Relaxed point defects in CuLiO2La2Se2 (P4/nmm)

Each is one defect in a periodic cell, named by the atoms that it adds and removes. Nearby atoms may have rearranged, and its site needn't be the most stable one. Unless it was free, the lattice is the bulk crystal's, which may come from another functional.

La in place of one O atom (Cu16La33Li16O31Se32, charge +1, atomic moments summing to 1.2 μB), loosely relaxed in r2SCAN:
128
Lattice="8.148 8.148 0 -8.148 8.148 0 0 0 17.8973" pbc="T T T"
Cu 3.052 5.187 0.007
Cu 1.02 7.175 0.035
Cu 3.016 9.167 0.041
Cu 1.021 11.158 0.035
Cu 3.05 13.144 0.006
Cu -1.054 9.165 0.072
Se -3.023 5.083 1.463
Se -3.022 13.251 1.465
Se 1.032 5.181 1.577
Se -3.042 9.166 1.614
Se 1.004 9.167 1.556
Se 5.026 9.166 1.565
Se 1.032 13.151 1.577
La -7.057 9.166 2.636
La 3.238 3.306 3.131
La -4.91 6.879 3.131
La -1.166 3.225 3.199
La -0.99 7.158 3.244
La 3.039 7.162 3.232
La -0.99 11.174 3.244
La 3.039 11.171 3.232
La -1.166 15.108 3.199
O -0.956 1.018 4.279
O 1.082 2.966 4.33
O -7.066 7.219 4.331
O -3.069 3.072 4.494
O -1.025 5.127 4.503
O 3.089 5.138 4.506
O 1.03 7.13 4.472
O 5.078 7.112 4.495
O -3.047 7.155 4.507
O -0.997 9.166 4.485
O 3.072 9.166 4.472
O -3.047 11.179 4.506
O 1.03 11.203 4.471
O -1.026 13.206 4.503
O 3.089 13.195 4.507
La 1.04 5.052 5.65
La 5.138 9.167 5.645
La -2.974 9.167 5.74
La 1.048 9.167 5.719
La 1.039 13.28 5.65
La 0.938 1.02 5.814
La -3.046 5.101 5.768
La -3.047 13.231 5.768
Se -0.994 3.044 7.414
Se -1.011 7.13 7.44
Se 3.067 7.124 7.436
Se -5.104 7.168 7.388
Se -5.104 11.164 7.388
Se -1.011 11.203 7.441
Se 3.067 11.208 7.437
Se -0.994 15.291 7.413
Li -1.014 1.019 8.991
Li 1.031 3.052 8.985
Li -5.095 5.1 8.964
Li -1.003 5.096 8.978
Li 3.054 5.085 8.964
Li -7.117 7.133 8.985
Li -3.055 7.139 8.976
Li 1.033 7.125 8.976
Li 5.094 7.137 8.977
Li -5.09 9.166 8.98
Li -1.009 9.167 8.984
Li 3.069 9.166 8.97
Li -3.055 11.194 8.976
Li 1.032 11.208 8.976
Li 5.094 11.197 8.977
Li -1.003 13.238 8.978
Se -3.052 5.097 10.464
Se 1.027 5.082 10.479
Se -7.123 9.167 10.491
Se -3.06 9.167 10.48
Se 1.027 9.166 10.481
Se 5.106 9.167 10.484
Se -3.052 13.237 10.464
Se 1.026 13.252 10.48
La -1.015 3.053 12.288
La -5.092 7.132 12.29
La -1.016 7.133 12.262
La 3.054 7.132 12.26
La 7.133 7.133 12.288
La -5.092 11.201 12.289
La -1.017 11.201 12.26
La 3.054 11.201 12.26
O -1.02 1.019 13.512
O 1.02 3.059 13.511
O -1.007 5.103 13.471
O 3.047 5.103 13.471
O -3.044 7.138 13.473
O 1.019 7.134 13.486
O 5.083 7.138 13.469
O -5.088 9.167 13.516
O -1.013 9.167 13.487
O 3.05 9.167 13.487
O -3.044 11.195 13.472
O 1.018 11.199 13.485
O 5.083 11.196 13.469
O -1.008 13.23 13.47
O 3.047 13.23 13.471
O 1.02 15.274 13.51
La 1.018 1.019 14.737
La -3.053 5.091 14.7
La 1.019 5.104 14.705
La 5.094 5.094 14.7
La -3.042 9.167 14.704
La 1.018 9.167 14.714
La 5.08 9.167 14.7
La 1.019 13.228 14.705
Se -1.145 3.194 16.402
Se 3.194 3.201 16.405
Se -4.956 6.984 16.405
Se -0.98 7.175 16.436
Se 3.013 7.167 16.426
Se -0.981 11.159 16.437
Se 3.013 11.166 16.424
Se -1.145 15.138 16.4
Se 1.02 1.018 17.811
Cu -4.698 9.166 17.802
Cu 6.713 9.164 17.767
Cu 1.043 3.447 17.851
Cu -0.959 5.183 17.891
Cu -2.971 7.169 17.892
Cu 5.002 7.167 17.873
Cu -2.972 11.161 17.895
Cu 5 11.163 17.873
Cu -0.959 13.151 17.892
Cu 1.038 14.884 17.85

La in place of one O atom (Cu16La33Li16O31Se32, charge +3), loosely relaxed in r2SCAN:
128
Lattice="8.148 8.148 0 -8.148 8.148 0 0 0 17.8973" pbc="T T T"
Cu 1.016 7.158 0.014
Cu 2.998 9.167 0.028
Cu 1.017 11.173 0.014
Cu -1.073 9.165 0.065
Se 0.866 1.018 0.567
Se -2.996 5.063 1.414
Se -2.997 13.268 1.412
Se 0.982 9.166 1.535
Se 5.04 9.166 1.547
Se 1.049 5.143 1.551
Se -3.129 9.167 1.627
Se 1.05 13.189 1.552
La -1.159 3.193 3.133
La 3.331 3.391 3.055
La -4.817 6.793 3.055
La 6.989 6.993 3.132
La -0.961 7.154 3.211
La 3.05 7.197 3.188
La 3.05 11.134 3.189
La -0.961 11.179 3.211
La -6.805 9.167 3.298
O 1.126 3.025 4.29
O -7.022 7.161 4.289
O -0.854 1.019 4.36
O -3.019 3.048 4.434
O -5.017 5.032 4.435
O -0.998 5.077 4.437
O 3.13 5.153 4.436
O 1.041 7.131 4.447
O 5.129 7.137 4.433
O 1.041 11.201 4.447
O -0.998 13.256 4.436
O -3.036 7.112 4.451
O -1.005 9.167 4.453
O 3.084 9.166 4.461
O -3.035 11.223 4.451
La 1.064 5.096 5.635
La 5.143 9.166 5.645
La 1.064 13.238 5.633
La -3.009 5.078 5.738
La -2.997 9.167 5.676
La 1.042 9.166 5.709
La -3.008 13.256 5.737
La 0.94 1.018 6.156
Se -0.992 3.048 7.43
Se -1.017 7.121 7.392
Se 3.082 7.122 7.398
Se -5.105 7.153 7.389
Se -5.109 11.18 7.391
Se -1.018 11.212 7.392
Se 3.081 11.215 7.398
Se -0.991 15.287 7.429
Li 1.039 3.09 9.03
Li -1.008 5.115 8.995
Li 3.055 5.097 8.972
Li -3.052 7.136 8.976
Li 1.029 7.128 8.96
Li 5.077 7.131 8.997
Li -5.063 9.166 9.005
Li -1.016 9.167 8.961
Li 3.064 9.168 8.957
Li -3.052 11.197 8.976
Li 1.029 11.205 8.96
Li 5.076 11.203 8.997
Li -1.008 13.219 8.993
Li 3.053 13.238 8.973
Li 1.04 15.242 9.029
Li 7.096 9.167 9.05
Se -3.06 5.101 10.467
Se 1.023 5.102 10.491
Se -7.126 9.165 10.458
Se -3.054 9.166 10.48
Se 1.019 9.167 10.456
Se 5.083 9.167 10.494
Se -3.058 13.233 10.466
Se 1.02 13.232 10.491
La 3.041 3.049 12.298
La -1.024 3.055 12.298
La -5.107 7.136 12.298
La -1.03 7.134 12.263
La 3.039 7.129 12.263
La 7.125 7.131 12.297
La -1.031 11.199 12.262
La 3.038 11.205 12.262
O 1.008 3.048 13.527
O -1.026 5.103 13.486
O 3.039 5.096 13.488
O -3.063 7.137 13.488
O 1.004 7.135 13.491
O 5.075 7.13 13.479
O -5.114 9.167 13.532
O -1.03 9.166 13.491
O 3.036 9.167 13.483
O 7.127 9.167 13.522
O -3.063 11.196 13.488
O 1.003 11.198 13.49
O 5.074 11.203 13.479
O -1.026 13.23 13.484
O 3.038 13.237 13.488
O 1.008 15.286 13.527
La -3.068 5.096 14.702
La 1.007 5.107 14.696
La 5.081 5.09 14.702
La -3.058 9.166 14.704
La 1.002 9.166 14.703
La 5.063 9.166 14.685
La 1.005 13.227 14.695
La 1.002 1.019 14.773
Se -1.107 3.147 16.398
Se 3.123 3.123 16.427
Se -5.025 7.062 16.436
Se 3.011 7.159 16.431
Se 3.011 11.172 16.428
Se -1.104 15.188 16.398
Se -1.018 7.173 16.465
Se -1.018 11.16 16.465
Cu 6.677 9.166 17.65
Cu 1.026 3.421 17.713
Cu 1.025 14.909 17.714
Cu 5.003 7.181 17.84
Cu -4.855 9.169 17.807
Cu 5 11.149 17.84
Cu -0.913 5.162 17.859
Cu 3.043 5.171 17.872
Cu -3.014 7.216 17.893
Cu -3.016 11.114 17.89
Cu -0.913 13.171 17.859
Cu 3.043 13.158 17.873

La in place of one O atom (Cu16La33Li16O31Se32, charge +5), loosely relaxed in r2SCAN:
128
Lattice="8.148 8.148 0 -8.148 8.148 0 0 0 17.8973" pbc="T T T"
Se -2.895 5.009 1.354
Se 1.074 5.177 1.416
Se 1.075 13.157 1.419
Se -2.897 13.324 1.355
Se -6.991 9.166 1.475
Se 1.064 9.167 1.47
Se 5.229 9.166 1.542
Se -3.038 9.166 1.556
La 3.281 3.464 2.713
La -4.867 6.717 2.717
La -0.965 3.137 3.103
La -0.946 7.162 3.1
La 3.144 7.227 3.083
La 3.144 11.103 3.08
La -0.944 11.17 3.094
La -0.961 15.195 3.108
O 1.225 3.172 4.085
O -6.921 7.012 4.089
O -4.968 4.988 4.254
O -0.98 5.118 4.348
O 3.183 5.192 4.253
O -3.17 7.239 4.31
O 1.081 7.155 4.326
O -3.167 11.093 4.308
O 1.081 11.177 4.326
O -0.981 13.21 4.349
O -2.908 2.99 4.385
O 5.243 7.191 4.385
La -6.425 9.165 4.384
O -0.956 9.167 4.384
O 3.145 9.166 4.4
O -0.505 1.021 4.812
La 1.127 5.147 5.486
La 1.124 13.188 5.489
La -3.019 5.103 5.557
La 1.103 9.166 5.619
La 5.126 9.164 5.644
La -3.018 13.229 5.562
La -2.819 9.166 5.662
La 0.521 1.019 7.116
Se 2.902 2.96 7.276
Se -1.068 7.126 7.329
Se 3.035 7.097 7.332
Se -5.249 7.222 7.277
Se -1.065 11.2 7.33
Se 3.039 11.229 7.334
Se -1.223 3.187 7.596
Se 6.924 6.992 7.598
Li 2.99 5.106 8.941
Li -3.108 7.149 8.938
Li 0.982 7.149 8.926
Li 2.962 9.164 8.92
Li -3.107 11.181 8.936
Li 0.983 11.18 8.927
Li 2.991 13.224 8.941
Li -5.038 9.166 9.011
Li -1.055 9.164 8.952
Li 0.936 3.282 9.108
Li -1.111 5.227 9.064
Li 4.889 7.079 9.085
Li 4.891 11.251 9.085
Li -1.111 13.102 9.064
Li 0.935 15.049 9.108
Li 6.742 9.166 9.269
Se 0.889 1.017 10.222
Se 4.988 5.027 10.497
Se -3.158 5.154 10.499
Se 0.979 5.176 10.522
Se -3.103 9.166 10.468
Se 0.952 9.164 10.463
Se 0.98 13.153 10.524
Se 4.862 9.166 10.585
La -1.066 3.083 12.302
La 3.046 3.077 12.302
La -5.1 7.111 12.303
La -1.05 7.14 12.289
La 3.006 7.131 12.304
La 7.082 7.105 12.303
La -1.049 11.196 12.288
La 3.005 11.205 12.306
O 0.988 3.054 13.488
O -1.052 5.095 13.522
O 3.027 5.088 13.538
O -3.086 7.131 13.526
O 0.981 7.127 13.524
O 5.068 7.121 13.517
O -5.128 9.169 13.496
O -1.058 9.169 13.501
O 3.02 9.168 13.525
O 7.11 9.168 13.474
O -3.087 11.206 13.523
O 0.98 11.212 13.525
O 5.068 11.217 13.517
O -1.051 13.242 13.522
O 3.027 13.249 13.539
O 0.988 15.284 13.487
La 0.99 1.021 14.704
La -3.083 5.096 14.734
La 0.988 5.088 14.715
La 5.066 5.092 14.733
La -3.087 9.168 14.712
La 0.985 9.169 14.716
La 5.071 9.169 14.697
La 0.989 13.25 14.715
Se -0.999 3.033 16.444
Se -1.012 7.162 16.415
Se 3.07 7.179 16.41
Se 7.152 7.157 16.446
Se -1.014 11.174 16.418
Se 3.065 11.158 16.411
Se 3.055 3.088 16.512
Se -5.087 7.101 16.514
Cu -0.866 5.119 17.771
Cu 3.133 5.215 17.832
Cu -2.973 7.218 17.843
Cu 1.033 7.189 17.824
Cu 5.074 7.269 17.82
Cu -4.89 9.169 17.795
Cu -2.978 11.114 17.843
Cu 1.03 11.145 17.826
Cu 5.07 11.063 17.82
Cu 3.135 13.119 17.834
Cu -0.864 13.218 17.773
Cu -0.987 1.021 17.861
Cu 0.984 3.073 17.877
Cu -0.978 9.167 17.885
Cu 3.116 9.168 17.891
Cu 0.988 15.258 17.878

La in place of one O atom (Cu16La33Li16O31Se32, charge -1), loosely relaxed in r2SCAN:
128
Lattice="8.148 8.148 0 -8.148 8.148 0 0 0 17.8973" pbc="T T T"
Se 0.938 1.014 0.798
Se -2.961 5.018 1.4
Se -2.912 9.165 1.397
Se -2.957 13.318 1.397
Se 1.057 5.117 1.488
Se 1.089 9.168 1.483
Se 5.083 9.167 1.527
Se 1.056 13.218 1.49
La -4.828 6.986 2.836
La -4.824 11.348 2.833
La -0.992 3.08 3.212
La -0.97 7.129 3.164
La 3.083 7.125 3.19
La -0.97 11.202 3.165
La 3.081 11.207 3.19
La -0.99 15.253 3.211
La -6.446 9.17 3.572
O -1.019 1.018 4.445
O -3.043 3.069 4.43
O -5.059 5.114 4.369
O -1.009 5.115 4.407
O 3.091 5.07 4.37
O -2.991 7.132 4.371
O 1.051 7.131 4.402
O 5.107 7.115 4.431
O -0.995 9.165 4.378
O 3.072 9.166 4.42
O -2.989 11.199 4.372
O 1.051 11.2 4.403
O -1.007 13.217 4.407
O 0.847 3.018 4.678
O 0.849 15.314 4.676
La -3.123 9.166 5.521
La -3.048 5.133 5.615
La 1.049 5.056 5.628
La 1.013 9.165 5.623
La 5.102 9.166 5.63
La -3.046 13.199 5.615
La 1.049 13.276 5.628
La 0.821 1.015 6.202
Se -1.04 7.118 7.422
Se 3.047 7.12 7.433
Se -1.04 11.212 7.423
Se 3.046 11.214 7.432
Se 3.041 3.055 7.484
Se -5.106 7.131 7.486
Se -1.093 3.066 7.554
Se 7.056 7.115 7.556
Li 0.998 7.126 8.942
Li -1.045 9.166 8.922
Li 3.032 9.167 8.941
Li 0.999 11.207 8.942
Li 1.006 3.08 9.025
Li -1.046 5.119 8.996
Li 3.042 5.09 8.978
Li -3.068 7.137 8.971
Li 5.034 7.121 9.015
Li -5.085 9.167 9.001
Li -3.069 11.196 8.97
Li 5.034 11.214 9.015
Li -1.046 13.212 8.997
Li 3.044 13.243 8.979
Li 1.006 15.255 9.026
Li 7.057 9.166 9.073
Se 1.005 1.02 10.517
Se -3.075 5.105 10.525
Se 1.004 5.108 10.521
Se 5.069 5.082 10.523
Se -3.056 9.167 10.518
Se 0.996 9.167 10.476
Se 5.037 9.167 10.538
Se 1.005 13.226 10.517
La 3.046 3.047 12.3
La -1.022 3.053 12.296
La -5.102 7.139 12.299
La -1.027 7.136 12.267
La 3.041 7.13 12.268
La 7.126 7.133 12.295
La -1.027 11.198 12.267
La 3.041 11.203 12.267
O -1.02 1.019 13.519
O 1.01 3.048 13.524
O -1.021 5.099 13.481
O 3.043 5.097 13.486
O -7.138 7.139 13.522
O -3.055 7.138 13.488
O 1.009 7.135 13.489
O 5.077 7.133 13.479
O -5.105 9.167 13.534
O -1.021 9.167 13.497
O 3.038 9.167 13.493
O -3.056 11.196 13.49
O 1.009 11.198 13.488
O 5.077 11.2 13.479
O -1.021 13.235 13.479
O 3.042 13.236 13.483
La -3.062 5.092 14.712
La 1.01 5.103 14.714
La 5.087 5.094 14.712
La -3.05 9.167 14.724
La 1.01 9.167 14.72
La 5.073 9.167 14.707
La 1.011 13.232 14.711
La 1.005 1.019 14.783
Se -1.085 3.113 16.351
Se -5.025 7.073 16.36
Se -0.987 7.136 16.398
Se 3.037 7.142 16.396
Se 7.062 7.074 16.352
Se -0.988 11.202 16.396
Se 3.036 11.191 16.398
Se -5.024 11.258 16.37
Cu 1.039 3.313 17.728
Cu 6.803 9.165 17.706
Cu 1.04 15.016 17.723
Cu -3.021 7.099 17.846
Cu -4.872 9.165 17.829
Cu -3.018 11.231 17.849
Cu -0.91 5.122 17.862
Cu 3.081 5.133 17.878
Cu 1.028 7.155 17.894
Cu 5.031 7.214 17.855
Cu -0.899 9.168 17.889
Cu 3.09 9.167 17.895
Cu 5.032 11.119 17.855
Cu 1.028 11.18 17.895
Cu -0.907 13.212 17.861
Cu 3.082 13.202 17.878

La in place of one O atom (Cu16La33Li16O31Se32, charge -3, atomic moments summing to 1.3 μB), loosely relaxed in r2SCAN:
128
Lattice="8.148 8.148 0 -8.148 8.148 0 0 0 17.8973" pbc="T T T"
Cu 0.964 7.047 0.006
Cu 0.967 11.282 0.008
Cu 2.033 2.886 0.426
Cu -3.682 7.078 0.43
Cu -6.109 7.303 0.425
Cu -3.689 11.261 0.423
Cu -4.673 9.171 1.031
Se -2.345 9.159 1.347
Se -2.998 5.034 1.531
Se 0.993 5.072 1.484
Se 5.152 5.151 1.522
Se 1.257 9.164 1.477
Se 0.997 13.257 1.484
Se 5.09 9.165 1.69
La -6.971 9.166 2.642
La -1.111 3.2 3.183
La 3.06 7.14 3.198
La -0.956 7.155 3.186
La -0.956 11.173 3.184
La 3.061 11.19 3.198
La -1.109 15.129 3.183
La 3.199 3.289 3.256
La -4.95 6.895 3.256
O -0.984 1.017 4.35
O 1.055 3.007 4.441
O -7.093 7.175 4.442
O -3.042 3.071 4.501
O -1.005 5.119 4.508
O 1.048 7.139 4.458
O 5.106 7.111 4.499
O -2.981 7.152 4.521
O -0.948 9.165 4.484
O 3.089 9.165 4.468
O -2.981 11.177 4.521
O 1.048 11.191 4.456
O -1.004 13.21 4.507
O 3.092 5.204 4.585
O 3.092 13.127 4.584
La 5.149 9.165 5.625
La -3.012 5.083 5.745
La 1.031 5.082 5.667
La -2.924 9.164 5.713
La 1.07 9.166 5.679
La -3.012 13.247 5.745
La 1.032 13.248 5.666
La 0.919 1.017 5.819
Se -1.016 3.057 7.447
Se -5.092 7.156 7.398
Se -5.091 11.176 7.398
Se -1.015 15.275 7.447
Se -1.005 7.13 7.46
Se 3.062 7.135 7.461
Se -1.004 11.205 7.46
Se 3.061 11.199 7.461
Li 1.027 3.044 8.962
Li -5.1 5.106 8.95
Li -1.019 5.095 8.978
Li 3.046 5.079 8.95
Li -7.121 7.14 8.962
Li -3.068 7.138 8.965
Li 1.024 7.124 8.97
Li 5.084 7.133 8.974
Li -5.103 9.166 8.953
Li -1.021 9.167 8.972
Li 3.059 9.167 8.96
Li 7.128 9.166 8.97
Li -3.067 11.194 8.965
Li 1.024 11.209 8.97
Li 5.084 11.2 8.974
Li -1.019 13.238 8.979
Se -3.069 5.101 10.434
Se 1.009 5.077 10.44
Se 5.077 5.082 10.435
Se -3.075 9.167 10.445
Se 1.005 9.167 10.45
Se 5.091 9.167 10.45
Se 1.012 13.255 10.441
Se 1.01 1.018 10.458
La 3.009 7.136 12.231
La 3.009 11.199 12.232
La -1.044 3.046 12.283
La 3.009 3.04 12.312
La -5.14 7.147 12.313
La -1.05 7.141 12.263
La 7.104 7.141 12.283
La -1.05 11.195 12.264
O -1.045 5.104 13.409
O 2.999 5.125 13.39
O 0.993 7.14 13.436
O 5.035 7.143 13.393
O -3.068 7.157 13.423
O -3.069 11.178 13.423
O 0.993 11.196 13.438
O 5.035 11.192 13.393
O -1.045 13.231 13.409
O 2.999 13.21 13.391
O 0.962 3.051 13.476
O -5.125 9.168 13.493
O -1.05 9.168 13.473
O 3.01 9.167 13.454
O 7.094 9.168 13.487
O 0.962 15.284 13.477
La -3.104 5.093 14.67
La 0.974 5.102 14.708
La 5.044 5.094 14.67
La 0.978 9.168 14.708
La 5.047 9.167 14.674
La 0.973 13.234 14.71
La 0.981 1.02 14.812
La -3.083 9.167 14.754
Se 3.116 3.222 16.112
Se -5.031 6.965 16.112
Se -1.281 3.23 16.266
Se 6.869 6.957 16.264
Se -0.97 7.128 16.335
Se -0.97 11.208 16.337
Se 2.988 7.165 16.396
Se 2.989 11.17 16.398
Cu 6.424 9.168 17.632
Cu -0.534 9.167 17.664
Se 0.6 1.019 17.821
Cu -1.028 5.158 17.822
Cu 3.012 5.182 17.849
Cu 4.995 7.044 17.83
Cu 4.993 11.292 17.831
Cu -1.021 13.181 17.822
Cu 3.383 9.168 17.856
Cu 3.019 13.156 17.853

La in place of one O atom (Cu16La33Li16O31Se32, charge +2, atomic moments summing to 0.7 μB), loosely relaxed in r2SCAN:
128
Lattice="8.148 8.148 0 -8.148 8.148 0 0 0 17.8973" pbc="T T T"
Cu -2.989 7.187 -0.001
Cu 1.016 7.157 0.026
Cu 3.013 9.167 0.038
Cu -2.992 11.143 0
Cu 1.016 11.173 0.025
Cu -1.066 9.164 0.073
Se 0.969 1.016 0.201
Se -3.01 5.078 1.445
Se -3.01 13.256 1.445
Se 0.997 9.166 1.543
Se 1.041 5.135 1.563
Se -3.083 9.167 1.617
Se 5.045 9.167 1.558
Se 1.041 13.196 1.562
La -6.987 9.167 2.956
La 3.276 3.334 3.125
La -4.872 6.852 3.124
La -1.165 3.212 3.177
La -0.978 7.157 3.229
La 3.047 7.174 3.214
La -0.978 11.177 3.229
La 3.047 11.159 3.215
La -1.165 15.121 3.175
O -0.921 1.018 4.328
O 1.107 2.996 4.311
O -7.042 7.189 4.311
O -3.047 3.064 4.472
O -1.016 5.108 4.474
O 3.109 5.149 4.486
O -3.042 7.137 4.491
O 1.035 7.129 4.458
O 5.101 7.121 4.471
O -0.999 9.166 4.471
O 3.078 9.166 4.464
O -3.041 11.196 4.49
O 1.035 11.203 4.457
O -1.016 13.225 4.474
O 3.109 13.185 4.486
La 1.05 5.07 5.644
La 1.05 13.262 5.643
La -2.977 9.167 5.724
La 1.048 9.167 5.713
La 5.141 9.166 5.65
La -3.029 5.089 5.762
La -3.029 13.243 5.762
La 0.942 1.02 5.966
Se -0.984 3.042 7.415
Se -1.013 7.125 7.422
Se 3.076 7.123 7.422
Se -5.11 7.168 7.383
Se -5.111 11.166 7.383
Se -1.014 11.209 7.422
Se 3.076 11.211 7.421
Se -0.984 15.295 7.415
Li 1.036 3.068 9.008
Li -5.095 5.096 8.969
Li -1.003 5.102 8.988
Li 3.054 5.09 8.969
Li -7.113 7.119 9.008
Li -3.055 7.138 8.978
Li 1.032 7.126 8.97
Li 5.09 7.136 8.987
Li -5.081 9.167 8.996
Li -1.012 9.167 8.975
Li 3.069 9.167 8.965
Li 7.122 9.168 9.018
Li -3.055 11.196 8.977
Li 1.032 11.208 8.97
Li 5.09 11.198 8.987
Li -1.002 13.232 8.988
Se -3.054 5.098 10.461
Se 1.025 5.088 10.485
Se -7.125 9.167 10.484
Se -3.061 9.167 10.479
Se 1.024 9.167 10.467
Se 5.102 9.168 10.488
Se -3.054 13.236 10.461
Se 1.026 13.248 10.486
La -1.015 3.048 12.302
La 3.041 3.046 12.303
La -5.106 7.14 12.302
La -1.024 7.133 12.255
La 3.048 7.13 12.256
La 7.132 7.138 12.302
La -1.026 11.201 12.256
La 3.047 11.202 12.256
O -1.017 1.019 13.533
O 1.013 3.049 13.535
O -1.017 5.104 13.473
O 3.041 5.101 13.476
O -7.135 7.136 13.535
O -3.053 7.138 13.476
O 1.011 7.136 13.481
O 5.077 7.135 13.472
O -5.107 9.167 13.539
O -1.02 9.167 13.483
O 3.042 9.166 13.48
O -3.054 11.195 13.476
O 1.01 11.197 13.481
O 5.077 11.198 13.471
O -1.017 13.229 13.474
O 3.041 13.232 13.476
La -3.061 5.093 14.695
La 1.011 5.111 14.697
La 5.086 5.092 14.696
La -3.047 9.166 14.699
La 1.01 9.167 14.702
La 5.066 9.167 14.691
La 1.011 13.222 14.696
La 1.009 1.018 14.794
Se -1.134 3.176 16.391
Se 3.167 3.168 16.404
Se -4.979 7.015 16.404
Se -0.996 7.173 16.447
Se 3.013 7.162 16.432
Se -0.999 11.159 16.449
Se 3.012 11.169 16.429
Se -1.133 15.159 16.392
Cu 1.033 3.466 17.709
Cu 6.682 9.166 17.682
Cu 1.031 14.863 17.707
Cu -4.734 9.166 17.761
Cu -0.943 5.177 17.881
Cu 3.053 5.178 17.895
Cu 5.003 7.169 17.866
Cu 5 11.163 17.865
Cu -0.945 13.156 17.881
Cu 3.053 13.151 17.893

La in place of one O atom (Cu16La33Li16O31Se32, charge +4, atomic moments summing to 0.6 μB), loosely relaxed in r2SCAN:
128
Lattice="8.148 8.148 0 -8.148 8.148 0 0 0 17.8973" pbc="T T T"
Se -2.869 5 1.377
Se 1.091 5.157 1.411
Se 1.092 13.174 1.415
Se -2.87 13.33 1.375
Se -7.006 9.165 1.502
Se -2.995 9.167 1.502
Se 1.077 9.165 1.463
Se 5.232 9.165 1.529
La 3.283 3.411 2.695
La -4.868 6.773 2.694
La -0.924 7.141 3.086
La 3.166 7.215 3.069
La 3.163 11.114 3.069
La -0.924 11.189 3.085
La -0.902 3.049 3.167
La -0.901 15.279 3.169
O 1.28 3.137 4.13
O -6.867 7.046 4.132
O -4.951 4.999 4.232
O 3.198 5.183 4.232
O -0.949 5.097 4.346
O 1.096 7.146 4.313
O -3.146 7.241 4.299
O -3.144 11.09 4.301
O 1.095 11.182 4.316
O -0.948 13.231 4.348
O -2.908 2.985 4.385
O 5.243 7.197 4.386
O -0.938 9.164 4.361
O 3.146 9.164 4.386
La -6.211 9.165 4.525
O -0.547 1.018 4.795
La -3.003 5.103 5.535
La 1.159 5.132 5.479
La -3.001 13.228 5.536
La 1.158 13.199 5.482
La -2.789 9.165 5.648
La 1.11 9.163 5.59
La 5.104 9.165 5.64
La 0.365 1.016 7.051
Se 2.88 2.959 7.276
Se -1.067 7.136 7.331
Se 3.022 7.103 7.334
Se -5.267 7.223 7.276
Se -1.066 11.19 7.334
Se 3.023 11.226 7.333
Se -1.266 3.249 7.594
Se 6.884 6.933 7.599
Li 2.975 5.087 8.926
Li 0.974 7.147 8.925
Li -3.141 7.158 8.918
Li 2.951 9.165 8.917
Li -3.142 11.173 8.919
Li 0.976 11.182 8.925
Li 2.976 13.243 8.924
Li -5.098 9.166 8.983
Li -1.069 9.164 8.954
Li 0.919 3.254 9.092
Li -1.126 5.244 9.072
Li 4.876 7.074 9.084
Li 4.876 11.258 9.084
Li -1.124 13.085 9.072
Li 0.921 15.077 9.094
Li 6.762 9.168 9.291
Se 0.879 1.018 10.282
Se 4.971 5.021 10.504
Se -3.178 5.165 10.505
Se 0.967 5.167 10.524
Se -3.128 9.165 10.464
Se 0.942 9.165 10.467
Se 0.971 13.163 10.522
Se 4.853 9.167 10.583
La -1.07 3.082 12.303
La 3.035 3.075 12.302
La -5.113 7.116 12.302
La -1.059 7.142 12.294
La 2.997 7.129 12.309
La 7.078 7.108 12.304
La -1.058 11.196 12.294
La 2.997 11.207 12.31
O 0.98 3.055 13.49
O -1.059 5.097 13.515
O 3.018 5.088 13.537
O -3.096 7.134 13.524
O 0.973 7.129 13.523
O 5.06 7.123 13.51
O -5.134 9.17 13.499
O -1.066 9.169 13.504
O 3.009 9.169 13.527
O 7.1 9.169 13.473
O -3.096 11.205 13.523
O 0.973 11.209 13.524
O 5.06 11.215 13.511
O -1.058 13.242 13.514
O 3.019 13.251 13.537
O 0.981 15.284 13.491
La 0.98 1.021 14.712
La -3.089 5.095 14.733
La 0.98 5.089 14.72
La 5.06 5.095 14.732
La -3.097 9.169 14.725
La 0.977 9.168 14.725
La 5.061 9.169 14.704
La 0.98 13.248 14.722
Se -1.015 3.032 16.424
Se -1.008 7.15 16.404
Se 3.067 7.172 16.413
Se 7.137 7.157 16.421
Se -1.012 11.186 16.405
Se 3.062 11.165 16.415
Se 3.044 3.088 16.51
Se -5.098 7.098 16.515
Cu -0.859 5.103 17.785
Cu -2.984 7.178 17.823
Cu 1.025 7.181 17.828
Cu 5.087 7.264 17.823
Cu -4.934 9.168 17.825
Cu 5.082 11.067 17.824
Cu -2.99 11.154 17.823
Cu 1.02 11.152 17.83
Cu -0.856 13.235 17.784
Cu -0.925 1.019 17.889
Cu 0.959 3.043 17.884
Cu -4.968 4.976 17.855
Cu 3.178 5.209 17.851
Cu -0.967 9.169 17.875
Cu 3.133 9.167 17.888
Cu 0.961 15.287 17.883
